Relaxed structures from a DFT study of gaseous NiCl2(PH3); name: dichloro(phosphine)nickel

They can include metastable forms and fragments. An ion may have rearranged or come apart. Learned potentials proposed many of the starting structures.

The neutral form of NiCl2(PH3) (2 Cl, 3 H, 1 Ni and 1 P atoms, triplet), relaxed in ωB97X-D3(BJ):
7
pbc="F F F"
Ni -1.38 -0.422 -0.393
Cl -1.945 -1.153 1.528
Cl -1.476 -0.041 -2.48
P 0.754 0.278 0.188
H 1.567 0.96 -0.731
H 0.856 1.124 1.303
H 1.625 -0.747 0.586

The cation of NiCl2(PH3) (2 Cl, 3 H, 1 Ni and 1 P atoms, charge +1, doublet), relaxed in ωB97X-D3(BJ):
7
pbc="F F F"
Ni -0.953 -1.083 -0.147
Cl -1.525 -1.053 1.801
Cl -0.298 -1.091 -2.091
P 0.444 0.524 0.07
H 0.157 1.567 -0.813
H 0.432 1.06 1.36
H 1.743 0.074 -0.179

The anion of NiCl2(PH3) (2 Cl, 3 H, 1 Ni and 1 P atoms, charge -1, doublet), relaxed in ωB97X-D3(BJ):
7
pbc="F F F"
Ni -1.234 -0.382 -0.464
Cl -2.044 -1.246 1.454
Cl -1.647 0.037 -2.62
P 0.74 0.253 0.2
H 1.714 0.9 -0.601
H 0.845 1.146 1.292
H 1.626 -0.708 0.739

The neutral form of NiCl(PH3) (1 Cl, 3 H, 1 Ni and 1 P atoms, doublet), relaxed in ωB97X-D3(BJ):
6
pbc="F F F"
Ni -1.269 0.109 -0.652
Cl -3.157 0.301 -1.577
P 0.652 -0.063 0.324
H 1.41 1.101 0.543
H 1.657 -0.854 -0.262
H 0.708 -0.594 1.625

The cation of NiCl(PH3) (1 Cl, 3 H, 1 Ni and 1 P atoms, charge +1, triplet), relaxed in ωB97X-D3(BJ):
6
pbc="F F F"
Ni -1.225 -0.237 -0.946
Cl -3.105 0.481 -1.306
P 0.72 -0.102 0.314
H 1.341 1.153 0.249
H 1.754 -0.996 0.004
H 0.515 -0.3 1.685

The anion of NiCl(PH3) (1 Cl, 3 H, 1 Ni and 1 P atoms, charge -1, singlet), relaxed in ωB97X-D3(BJ):
6
pbc="F F F"
Ni -1.209 0.095 -0.611
Cl -3.136 0.239 -1.585
P 0.557 -0.042 0.282
H 1.385 1.088 0.578
H 1.659 -0.784 -0.252
H 0.743 -0.596 1.588
